Relaxed structures: amorphous SiO2/HfO2 with an oxide layer of 50% B and 50% Sn

Each slab has the added oxide between SiO2 below and HfO2 above. Learned potentials melted, quenched and relaxed it. DFT then relaxed only its middle, for up to 12 steps.

A slab (B4Hf24O110Si24Sn4), relaxed in r2SCAN:
166
Lattice="10.5 0 0 0 10.5 0 0 0 29" pbc="T T F"
O 3.003 5.303 5.414
O 2.218 7.992 5.447
O 0.328 6.162 5.647
O 0.389 10.054 5.684
O 3.007 0.001 5.977
O 3.948 2.685 5.968
Si 1.937 6.441 5.952
O 8.006 0.011 6.105
O 5.602 4.932 6.194
O 9.13 8.247 6.173
Si 1.809 9.397 6.209
Si 4.059 4.326 6.26
O 8.254 5.712 6.412
Si 9.542 6.713 6.525
Si 9.46 9.825 6.468
Si 3.913 1.186 6.686
O 5.473 0.71 6.842
Si 6.841 5.403 7.191
Si 6.946 0.243 7.348
O 2.064 6.485 7.577
O 3.537 4.511 7.741
O 1.465 8.93 7.772
O 6.519 6.773 8.015
O 9.767 10.467 7.958
O 3.166 1.264 8.132
O 10.076 6.903 8.052
O 7.048 4.171 8.247
O 6.835 9.361 8.218
O 7.665 1.368 8.3
Si 1.074 7.456 8.412
Si 9.141 1.09 8.974
Si 6.793 7.977 9.074
O 10.055 2.446 9.21
Si 3.496 4.105 9.323
Si 2.708 1.258 9.676
O 4.963 3.611 9.727
O 9.145 4.952 9.687
O 8.227 7.554 9.728
O 2.543 2.872 9.842
Si 6.497 4.02 9.764
O 1.359 0.341 9.866
O 1.26 7.227 9.994
O 3.166 5.429 10.184
Si 10.038 3.738 10.308
O 5.742 8.067 10.288
Si 8.303 6.109 10.438
O 9.244 0.478 10.471
O 6.79 5.463 10.463
O 7.14 2.887 10.728
O 0.844 4.6 10.72
O 3.74 0.597 10.756
Si 1.777 5.926 10.851
Si 0.256 0.246 11.053
O 9.401 3.282 11.747
Si 6.069 8.307 11.878
O 7.467 9.123 11.934
O 8.725 6.32 11.994
O 0.008 9.446 11.995
O 0.841 1.429 12.054
Si 4.075 0.031 12.243
Si 7.846 3.114 12.179
O 1.955 6.491 12.351
O 4.685 9.034 12.351
O 5.242 0.963 12.84
O 6.272 6.957 12.792
O 7.264 4.4 12.976
Si 7.56 5.993 13.121
O 2.714 0.023 13.188
O 7.645 1.86 13.173
Sn 8.915 9.605 13.225
Si 1.329 0.853 13.48
Si 6.454 1.008 13.931
O 1.953 3.966 13.869
O 10.408 0.362 14.181
Sn 2.102 5.929 14.19
O 7.284 10.152 14.307
O 8.14 6.337 14.576
O 1.752 1.793 14.76
B 2.241 3.104 14.845
O 9.21 8.558 14.882
O 5.704 1.554 15.236
O 3.736 5.669 15.178
O 2.151 8.298 15.232
O 0.489 6.27 15.279
O 10.297 3.397 15.607
O 5.481 8.716 15.602
O 3.045 3.335 15.946
Hf 10.178 1.49 16.015
O 7.6 4.193 16.022
Hf 9.336 5.048 16.018
Hf 7.348 7.969 15.956
B 3.847 4.598 16.115
O 6.16 6.228 16.109
Sn 0.285 8.159 16.116
Sn 3.686 9.165 16.104
O 8.244 1.389 16.204
O 5.197 4.012 16.17
B 6.433 4.79 16.44
O 0.227 10.083 16.752
O 3.557 0.443 16.902
Hf 4.839 1.983 16.929
B 7.527 0.552 16.968
O 9.091 7.036 16.989
O 7.954 9.75 17.195
O 3.489 5.163 17.464
O 6.408 0.85 17.745
Hf 5.123 6.555 17.846
O 6.474 4.964 17.931
O 3.637 8.092 17.879
O 10.063 4.819 17.967
O 10.302 1.601 18.073
O 6.496 7.948 18.05
O 0.745 8.132 18.19
Hf 10.202 10.016 18.752
O 4.782 3.015 18.851
Hf 9.901 6.704 18.985
O 8.166 2.993 19.216
Hf 10.14 3.212 19.202
Hf 7.001 9.55 19.159
O 1.648 3.099 19.3
Hf 3.002 4.423 19.266
O 8.87 8.502 19.292
Hf 6.559 3.9 19.536
Hf 3.091 8.989 19.591
O 8.458 0.377 19.703
O 4.806 5.738 19.715
O 1.476 5.854 19.703
O 4.872 9.824 19.707
O 1.532 10.258 19.674
O 8.35 5.726 19.785
O 3.159 2.106 21.306
O 6.656 2.107 21.303
O 10.157 2.108 21.303
O 3.159 7.354 21.29
O 6.663 7.357 21.289
O 10.166 7.354 21.287
O 3.162 4.824 21.489
O 6.661 4.827 21.482
O 10.161 4.826 21.487
O 3.16 10.079 21.494
O 6.659 10.08 21.498
O 10.162 10.08 21.491
Hf 1.411 0.695 21.785
Hf 4.91 0.696 21.79
Hf 8.411 0.696 21.787
Hf 1.412 5.941 21.77
Hf 4.911 5.943 21.768
Hf 8.411 5.944 21.768
Hf 3.161 3.359 22.888
Hf 6.66 3.362 22.883
Hf 10.159 3.36 22.886
Hf 3.16 8.602 22.878
Hf 6.661 8.604 22.879
Hf 10.163 8.603 22.875
O 1.411 7.305 23.246
O 4.914 7.311 23.241
O 8.413 7.311 23.241
O 1.406 2.061 23.26
O 4.912 2.064 23.263
O 8.408 2.066 23.259
O 1.411 4.504 23.303
O 4.912 4.508 23.304
O 8.408 4.51 23.302
O 1.411 9.748 23.307
O 4.907 9.751 23.313
O 8.414 9.752 23.308

A slab (B4Hf24O110Si24Sn4), relaxed in r2SCAN:
166
Lattice="10.5 0 0 0 10.5 0 0 0 29" pbc="T T F"
O 2.867 2.865 5.325
O 5.545 3.432 5.291
O 0.218 3.483 5.286
O 0.972 0.906 5.423
O 7.656 1.917 5.36
O 0.403 8.743 5.48
O 8.999 10.304 5.48
O 10.279 6.094 5.597
O 8.203 4.44 5.696
Si 1.363 2.436 5.813
Si 7.058 3.302 5.908
Si 9.795 4.607 6.047
O 2.228 7.192 6.009
Si 0.024 10.211 6.001
Si 7.805 0.562 6.225
Si 4.264 2.882 6.171
Si 0.621 7.326 6.22
O 6.435 10.212 6.221
O 4.045 9.175 6.47
O 4.459 1.349 6.699
Si 3.308 7.849 7.018
Si 5.028 10.358 7.003
O 4.31 6.599 7.308
O 1.403 2.57 7.435
O 4.238 3.925 7.428
O 6.815 3.069 7.479
O 0.079 10.281 7.639
O 10.083 4.404 7.658
O 8.265 0.832 7.77
O 2.075 5.135 7.84
O 0.199 7.421 7.805
Si 3.682 5.298 8.062
Si 1.043 3.939 8.235
O 2.537 8.238 8.407
O 5.268 10.115 8.582
Si 9.358 0.05 8.691
Si 6.538 3.172 9.044
Si 1.13 7.808 9.057
O 8.664 9.155 9.124
O 6.992 4.628 9.53
O 4.051 5.401 9.619
O 1.063 3.69 9.795
O 9.895 0.972 9.903
O 6.013 2.073 9.94
O 4.641 7.952 9.896
O 1.259 6.529 10.044
O 0.644 8.964 10.074
Si 5.207 9.465 10.078
O 7.984 6.86 10.288
Si 8.052 8.476 10.457
Si 4.417 6.577 10.685
O 6.671 9.24 10.741
Si 7.171 5.58 10.841
O 4.31 10.191 11.214
Si 1.522 3.576 11.327
O 3.087 3.174 11.411
O 5.775 6.153 11.422
Si 10.134 1.214 11.498
Si 1.644 6.479 11.618
Si 0.147 8.93 11.637
O 9.051 8.701 11.702
O 3.241 6.672 11.782
O 0.6 2.424 11.93
O 8.668 1.613 12.022
O 7.776 4.715 12.075
O 1.261 4.987 12.111
O 0.383 10.426 12.175
O 0.924 7.717 12.382
B 4.297 0.008 12.553
O 5.42 3.649 12.582
Si 4.02 2.87 12.703
O 4.333 1.317 12.942
Si 6.862 3.972 13.22
B 8.259 1.565 13.332
O 4.226 9.587 13.568
O 7.552 2.649 13.829
O 3.164 3.328 14
O 8.576 0.493 14.07
O 4.425 6.085 14.415
O 6.626 5.011 14.469
O 9.549 6.424 14.5
B 5.738 6.066 14.745
Sn 2.991 4.917 15.053
O 1.101 5.301 15.091
B 10.305 5.594 15.288
O 6.319 7.111 15.422
Sn 4.503 10.178 15.454
O 6.413 10.324 15.677
Sn 8.175 6.728 15.925
Hf 8.297 10.411 15.921
O 3.948 1.29 16.445
O 9.536 5.159 16.418
O 8.988 8.522 16.407
O 9.336 1.419 16.582
O 3.827 8.771 16.64
O 3.442 4.823 16.897
O 7.939 6.608 17.997
O 8.194 10.257 18.232
O 5.59 3.189 18.307
Sn 4.438 1.439 18.367
O 8.255 3.215 18.355
O 0.261 3.299 18.364
O 0.039 6.751 18.405
O 0.204 10.086 18.375
O 5.592 10.198 18.351
Hf 9.485 1.532 18.489
Hf 9.369 4.902 18.518
O 5.088 6.676 18.516
Hf 9.351 8.5 18.504
Hf 4.255 8.625 18.532
Hf 4.236 4.731 18.642
O 3.185 0.022 19.105
O 3.178 2.839 19.084
O 2.533 8.173 19.485
O 2.584 5.183 19.724
Hf 6.69 6.691 19.827
Hf 6.907 3.182 19.89
Hf 1.473 3.338 19.9
Hf 1.294 6.7 19.937
O 7.947 8.371 19.95
Hf 1.459 10.053 19.881
Hf 6.893 10.234 19.889
O 7.945 5.057 20.024
O 8.082 1.44 20.122
O 0.539 1.447 20.256
O 5.5 1.454 20.305
O 0.106 4.942 20.356
O 5.46 4.891 20.377
O 0.131 8.455 20.395
O 5.452 8.494 20.359
O 1.366 3.201 22.018
O 6.615 3.2 22.016
O 1.368 6.702 22.019
O 6.617 6.703 22.018
O 1.367 10.201 22.018
O 6.617 10.201 22.019
O 4.088 3.199 22.212
O 9.339 3.199 22.212
O 4.088 6.697 22.213
O 9.339 6.698 22.214
O 4.089 10.197 22.214
O 9.338 10.198 22.213
Hf 5.202 1.448 22.501
Hf 10.452 1.448 22.5
Hf 5.202 4.948 22.501
Hf 10.454 4.948 22.502
Hf 5.203 8.448 22.503
Hf 10.453 8.449 22.502
Hf 2.616 3.197 23.602
Hf 7.866 3.197 23.602
Hf 2.616 6.697 23.604
Hf 7.867 6.697 23.603
Hf 2.617 10.195 23.603
Hf 7.867 10.196 23.602
O 3.762 1.446 24.024
O 9.012 1.446 24.024
O 1.321 1.45 23.975
O 6.57 1.452 23.974
O 3.763 4.947 24.027
O 9.012 4.947 24.026
O 1.32 4.95 23.976
O 6.571 4.951 23.974
O 3.761 8.444 24.026
O 9.011 8.446 24.025
O 1.32 8.452 23.978
O 6.57 8.451 23.977

A slab (B4Hf24O110Si24Sn4), relaxed in r2SCAN:
166
Lattice="10.5 0 0 0 10.5 0 0 0 29" pbc="T T F"
O 1.528 5.65 5.263
O 10.086 7.745 5.362
O 4.692 8.739 5.403
O 2.846 0.21 5.511
O 0.362 1.265 5.538
O 2.357 2.89 5.464
O 7.409 8.107 5.45
O 3.949 4.829 5.887
Si 0.961 7.053 5.944
O 2.122 8.178 5.882
O 8.904 10.155 5.931
Si 1.901 1.433 6.026
Si 2.369 4.428 6.017
Si 8.849 8.543 6.083
Si 3.306 9.261 6.11
O 8.444 2.309 6.163
O 6.804 4.389 6.176
Si 5.981 8.136 6.214
Si 9.491 1.085 6.383
Si 5.364 5.053 6.657
O 5.612 6.641 6.697
Si 8.04 3.655 6.987
O 9.398 4.539 7.238
O 1.598 4.3 7.473
O 0.579 6.617 7.461
O 6.166 9.104 7.521
O 1.927 1.31 7.659
O 8.875 8.168 7.657
O 3.611 9.394 7.709
O 9.86 1.13 7.97
Si 0.256 5.11 7.976
O 5.057 4.369 8.088
O 7.438 3.297 8.464
Si 4.966 9.235 8.6
Si 0.757 1.27 8.775
Si 6.097 3.794 9.218
O 4.781 7.796 9.326
Si 8.718 8.396 9.254
O 0.034 5.104 9.578
O 0.984 10.408 9.581
O 8.225 9.91 9.678
O 5.05 10.451 9.662
O 7.633 7.325 9.81
O 0.67 2.425 9.872
O 2.225 8.154 9.909
O 5.413 2.566 10.006
O 10.154 8.161 9.954
O 6.632 4.912 10.238
Si 3.579 7.447 10.337
Si 0.959 9.02 10.393
O 3.335 5.837 10.457
Si 5.312 1.133 10.752
Si 7.375 6.173 10.921
Si 10.278 5.114 11.192
Si 8.169 10.491 11.197
O 6.764 0.78 11.437
Si 0.107 2.178 11.37
O 8.861 5.832 11.515
O 9.446 1.033 11.553
O 4.073 1.272 11.828
O 10.076 3.612 11.805
Si 2.742 5.199 11.845
O 4.087 7.996 11.785
O 2.843 3.594 11.859
O 1.156 5.657 11.925
O 1.02 9.365 11.945
O 6.298 6.557 12.075
O 8.459 9.21 12.126
O 1.337 1.565 12.297
Si 2.908 2.146 12.586
Si 4.874 6.944 12.728
O 3.794 5.744 12.978
Hf 0.278 10.308 13.518
B 8.522 8.922 13.554
O 7.528 8.017 13.941
O 9.93 8.456 13.928
O 3.044 2.216 14.189
O 5.165 7.688 14.153
O 8.517 10.272 14.185
O 6.138 0.104 14.443
B 7.439 0.602 14.576
B 6.407 8.148 14.627
O 9.535 5.418 14.71
O 1.786 10.16 14.688
O 0.028 1.569 14.829
O 7.745 1.799 15.074
Sn 0.109 6.993 15.202
O 1.978 6.19 15.266
O 6.157 5.682 15.635
Sn 1.912 1.43 15.662
Hf 8.065 5.488 16.046
O 6.313 8.497 15.972
Sn 5.08 10.214 16.073
Hf 9.269 1.922 16.415
O 8.911 7.36 16.382
B 2.115 5.741 16.545
Sn 4.948 6.947 16.517
O 3.828 8.616 16.587
O 0.767 8.232 16.653
O 3.4 0.657 16.823
O 8.347 3.648 16.907
O 8.594 0.181 17.139
O 3.432 5.65 17.09
O 0.853 2.143 17.258
O 1.031 5.489 17.331
O 5.867 0.65 17.559
Hf 9.458 8.836 17.703
Hf 2.255 9.124 17.829
O 0.576 10.206 17.836
O 7.778 5.7 18.044
O 5.36 6.854 18.466
O 7.518 8.813 18.533
O 4.122 3.16 18.632
O 9.212 2.115 18.785
Hf 7.571 0.465 19.021
Hf 7.915 3.791 18.965
Hf 4.556 1.285 19.055
Hf 4.21 5.069 19.057
O 1.981 7.696 19.061
Hf 0.489 1.129 19.171
O 6.59 2.264 19.23
Hf 0.667 6.146 19.223
O 9.533 7.404 19.163
O 2.602 0.198 19.379
Hf 7.344 7.048 19.359
O 9.573 4.746 19.744
O 9.506 10.254 19.71
O 6.166 4.865 19.771
O 2.366 5.001 19.757
O 5.833 10.288 19.833
O 0.737 0.984 21.342
O 4.238 0.983 21.344
O 7.74 0.986 21.343
O 0.74 6.233 21.341
O 4.239 6.233 21.339
O 7.738 6.235 21.341
O 0.742 3.707 21.538
O 4.24 3.706 21.538
O 7.74 3.708 21.537
O 0.745 8.958 21.539
O 4.241 8.957 21.539
O 7.74 8.959 21.538
Hf 2.491 4.821 21.826
Hf 5.991 4.822 21.825
Hf 9.491 4.822 21.824
Hf 2.493 10.072 21.829
Hf 5.991 10.072 21.828
Hf 9.492 10.072 21.826
Hf 0.741 2.235 22.927
Hf 4.241 2.236 22.928
Hf 7.741 2.236 22.926
Hf 0.742 7.485 22.926
Hf 4.24 7.484 22.926
Hf 7.74 7.486 22.925
O 2.489 0.944 23.298
O 5.99 0.943 23.298
O 9.491 0.94 23.299
O 9.491 3.381 23.349
O 2.493 6.193 23.295
O 5.989 6.192 23.296
O 9.489 6.19 23.296
O 9.491 8.63 23.349
O 2.491 3.385 23.355
O 5.991 3.384 23.352
O 2.491 8.634 23.357
O 5.99 8.633 23.354

A slab (B4Hf24O110Si24Sn4), relaxed in r2SCAN:
166
Lattice="10.5 0 0 0 10.5 0 0 0 29" pbc="T T F"
O 2.196 9.582 5.167
O 3.457 1.497 5.306
O 4.907 9.695 5.325
O 3.56 4.339 5.549
O 2.229 6.995 5.452
O 10.252 8.343 5.682
Si 3.481 10.419 5.737
Si 1.383 8.343 5.885
O 7.583 8.795 5.937
Si 3.714 2.834 6.236
Si 2.72 5.62 6.215
O 10.402 2.577 6.446
Si 6.082 9.27 6.402
O 9.355 0.16 6.522
O 1.267 4.969 6.536
Si 9.071 9.065 6.593
O 5.261 2.635 6.756
O 6.335 0.138 7.217
Si 0.986 3.529 7.21
Si 9.438 1.567 7.302
O 2.467 2.821 7.332
O 5.471 8.047 7.265
O 3.37 10.364 7.377
O 7.912 2.169 7.455
O 3.667 6.087 7.462
O 1.453 8.596 7.491
Si 6.341 1.71 7.572
O 9.073 8.654 8.181
Si 4.519 7.212 8.274
Si 2.511 9.425 8.395
O 0.241 3.894 8.584
O 10.253 1.353 8.696
O 9.43 6.233 8.922
O 3.45 8.221 8.985
O 5.822 1.852 9.073
Si 8.948 7.669 9.441
O 5.35 6.599 9.496
O 1.766 10.291 9.477
Si 10.375 5.096 9.619
Si 0.685 0.88 9.98
O 1.137 5.941 10.213
O 7.538 7.675 10.223
O 10.075 8.175 10.453
Si 6.018 7.43 10.729
O 1.689 1.879 10.836
Sn 5.922 2.631 10.806
O 6.981 4.212 10.794
O 9.616 4.263 10.773
O 5.4 8.957 10.878
O 10.334 0.158 11.162
O 4.073 2.839 11.374
Si 1.528 6.707 11.604
O 6.282 0.932 11.651
Si 8.32 4.464 11.72
O 3.092 6.355 11.698
Si 10.421 9.122 11.691
Si 2.95 1.814 11.87
O 1.546 8.577 11.86
Si 5.346 10.178 11.92
O 3.672 0.205 12.04
O 5.626 6.634 12.098
O 8.293 5.943 12.307
O 8.293 3.221 12.817
O 0.579 6.384 12.8
Si 4.196 6.493 12.879
O 9.555 8.8 12.96
O 5.819 9.622 13.342
O 2.555 2.045 13.414
Sn 2.702 9.37 13.574
O 3.859 7.848 13.668
Hf 9.281 6.939 13.768
O 4.004 5.316 13.972
Si 8.27 3.714 14.378
O 9.401 4.892 14.403
O 6.794 4.273 14.643
B 5.386 9.688 14.627
O 0.51 1.787 14.931
Si 1.998 2.381 14.923
O 7.787 7.548 14.901
O 1.287 9.261 14.861
O 4.108 10.171 14.896
O 2.045 4.025 15.212
Si 3.357 5.032 15.462
O 0.074 6.676 15.488
O 6.209 9.328 15.638
O 8.8 2.967 15.728
B 6.908 7.99 15.886
O 2.795 1.7 16.139
O 5.762 7 16.091
O 4.562 4.317 16.3
Hf 10.082 4.797 16.345
O 2.895 6.37 16.279
Sn 6.444 5.126 16.383
Sn 1.306 7.888 16.373
Hf 9.996 1.419 16.593
O 8.48 0.268 16.658
O 8.329 5.614 16.903
O 5.426 1.156 16.979
Hf 3.676 0.102 17.102
O 2.873 8.765 17.12
O 7.503 8.274 17.22
O 0.139 3.175 17.56
Hf 6.83 10.347 17.639
Hf 4.439 7.397 17.803
O 10.445 8.5 17.764
O 0.885 0.532 17.886
O 6.596 3.785 17.871
O 0.06 5.865 17.991
O 5.086 9.265 18.122
Hf 4.759 2.86 18.184
O 2.997 3.738 18.172
Hf 8.887 7.222 18.251
Hf 1.764 2.343 18.613
O 3.477 1.231 18.745
O 5.835 6.19 18.686
O 7.131 1.219 19.08
O 3.162 7.114 19.225
O 9.439 1.075 19.461
Hf 10.379 9.776 19.512
B 8.274 1.796 19.557
Hf 6.752 4.719 19.728
O 8.568 5.785 19.715
O 8.783 8.635 19.75
Hf 10.445 4.853 19.816
B 1.987 7.246 19.856
O 5.2 3.42 20.043
O 8.331 3.126 20.052
O 1.425 8.52 20.116
O 1.102 3.221 20.2
O 1.265 6.171 20.258
O 3.18 4.614 21.846
O 6.683 4.616 21.845
O 10.181 4.616 21.845
O 3.178 9.863 21.826
O 6.68 9.864 21.828
O 10.181 9.864 21.827
O 3.185 2.09 22.035
O 6.684 2.092 22.037
O 10.183 2.093 22.036
O 3.183 7.338 22.029
O 6.682 7.337 22.028
O 10.181 7.337 22.028
Hf 1.434 3.207 22.331
Hf 4.933 3.206 22.332
Hf 8.433 3.208 22.331
Hf 1.432 8.455 22.311
Hf 4.933 8.454 22.311
Hf 8.433 8.453 22.311
Hf 3.183 0.616 23.414
Hf 6.684 0.618 23.416
Hf 10.183 0.618 23.414
Hf 3.182 5.875 23.425
Hf 6.682 5.874 23.426
Hf 10.182 5.874 23.424
O 1.43 4.582 23.8
O 4.932 4.583 23.8
O 8.431 4.582 23.8
O 1.431 7.024 23.845
O 4.932 7.024 23.846
O 8.432 7.023 23.846
O 1.433 9.829 23.779
O 4.931 9.829 23.778
O 8.435 9.827 23.779
O 1.434 1.768 23.851
O 4.935 1.767 23.853
O 8.433 1.766 23.853

A slab (B4Hf24O110Si24Sn4), relaxed in r2SCAN:
166
Lattice="10.5 0 0 0 10.5 0 0 0 29" pbc="T T F"
O 2.8 1.732 5.327
O 3.78 4.45 5.42
O 2.109 9.531 5.56
O 5.702 6.305 5.675
O 2.849 6.98 5.752
Si 3.501 2.99 6.109
Si 4.111 5.93 6.071
O 8.087 7.658 6.145
Si 2.239 0.499 6.258
Si 1.842 8.138 6.401
O 8.111 5.045 6.548
Si 7.133 6.383 6.547
O 0.204 7.961 6.458
O 4.866 2.257 6.599
O 0.777 1.049 6.684
O 9.102 10.183 6.663
Si 9.228 8.556 6.915
O 8.94 2.442 6.972
Si 9.775 1.052 7.272
O 2.535 3.349 7.374
O 3.264 0.193 7.539
Si 8.142 3.76 7.573
O 4.159 5.885 7.695
O 6.579 3.515 7.851
O 2.259 8.384 7.97
Si 5.511 2.351 8.074
O 6.653 6.576 8.089
O 4.837 8.443 8.103
Si 3.508 9.333 8.433
Si 5.133 6.892 8.538
O 8.918 8.432 8.505
O 6.283 1.079 8.719
O 9.939 0.973 8.892
Si 2.794 3.078 8.943
O 4.367 2.756 9.142
O 8.663 4.085 9.084
O 1.868 1.827 9.277
Si 0.517 1.43 10.024
O 2.434 4.2 10.025
Si 8.395 8.809 10
O 3.3 9.672 9.977
O 5.09 6.656 10.099
O 7.1 9.765 10.142
Si 6.688 0.822 10.261
Si 8.782 3.237 10.486
O 7.839 1.914 10.589
O 10.298 2.681 10.75
O 8.011 7.439 10.826
O 9.52 9.639 10.842
O 1.124 0.399 11.137
O 1.024 6.013 11.08
O 5.518 1.05 11.336
Si 2.403 9.886 11.303
Si 2.232 4.955 11.413
O 8.444 4.215 11.7
Si 5.052 6.225 11.655
O 3.506 5.851 11.831
O 1.703 8.502 11.757
O 5.954 4.93 12.034
Si 0.947 7.158 12.198
Si 8.245 7.446 12.435
O 3.41 10.405 12.404
O 5.582 7.486 12.513
O 9.918 7.613 12.508
Si 4.718 0.829 12.741
O 1.886 4.183 12.81
Si 7.367 4.678 12.814
Sn 9.808 9.711 12.784
O 7.941 8.889 13.146
O 7.879 6.157 13.285
O 4.2 2.077 13.565
O 1.38 6.601 13.609
O 5.658 10.485 13.765
O 7.344 3.671 14.039
Si 1.881 5.155 14.148
Sn 5.475 8.591 14.122
O 0.584 10.194 14.064
O 3.581 8.432 14.48
O 3.328 5.67 14.696
O 0.801 4.599 15.21
B 4.069 4.837 15.5
Sn 2.156 9.239 15.466
Hf 4.011 1.877 15.611
O 3.386 3.662 15.702
O 0.675 7.996 15.742
O 6.455 8.299 15.741
O 2.297 0.651 15.849
Sn 7.44 3.238 15.957
O 5.251 5.194 16.032
O 8.835 8.17 15.992
O 5.835 2.158 16.074
B 0.02 4.373 16.3
O 9.157 4.582 16.297
B 10.111 8.453 16.436
B 7.58 8.599 16.43
O 8.454 1.65 16.516
O 0.598 4.09 17.534
O 2.907 9.254 17.47
O 10.321 9.317 17.529
O 7.513 9.411 17.559
O 3.654 1.663 17.728
O 7.101 4.19 17.747
O 3.577 6.823 17.769
O 7.072 6.793 17.849
O 0.269 1.387 17.947
O 0.066 6.636 17.946
Hf 8.969 0.476 17.994
Hf 2.07 0.548 18.084
Hf 5.266 5.663 18.07
O 3.58 4.394 18.182
Hf 8.731 5.741 18.178
Hf 1.941 5.71 18.306
Hf 3.616 8.366 19.247
O 8.795 1.953 19.371
Hf 3.876 2.854 19.385
Hf 0.236 2.967 19.358
Hf 0.05 8.238 19.408
Hf 6.955 8.357 19.36
O 5.609 1.866 19.459
Hf 7.093 3.049 19.468
O 5.299 7.141 19.535
O 2.005 1.99 19.647
O 1.876 7.227 19.647
O 8.789 7.236 19.622
O 8.963 4.48 19.72
O 5.324 9.596 19.749
O 1.834 9.771 19.741
O 5.501 4.461 19.808
O 8.931 9.773 19.779
O 1.587 4.54 19.86
O 0.118 3.334 21.461
O 3.619 3.333 21.457
O 7.119 3.332 21.459
O 0.118 8.584 21.457
O 3.619 8.582 21.458
O 7.119 8.583 21.459
O 0.119 0.611 21.655
O 3.619 0.609 21.654
O 7.12 0.61 21.655
O 0.12 5.862 21.652
O 3.619 5.86 21.656
O 7.12 5.859 21.655
Hf 1.868 4.748 21.943
Hf 5.369 4.748 21.943
Hf 8.87 4.747 21.943
Hf 1.868 9.998 21.94
Hf 5.369 9.997 21.942
Hf 8.868 9.998 21.942
Hf 0.119 2.083 23.043
Hf 3.619 2.083 23.041
Hf 7.119 2.085 23.043
Hf 0.12 7.332 23.041
Hf 3.62 7.333 23.043
Hf 7.121 7.332 23.042
O 1.872 3.378 23.415
O 5.365 3.378 23.416
O 8.866 3.379 23.417
O 1.867 8.628 23.413
O 5.369 8.627 23.416
O 8.868 8.628 23.415
O 1.868 0.937 23.466
O 5.369 0.937 23.467
O 8.87 0.939 23.468
O 1.868 6.187 23.468
O 5.37 6.187 23.467
O 8.872 6.187 23.468
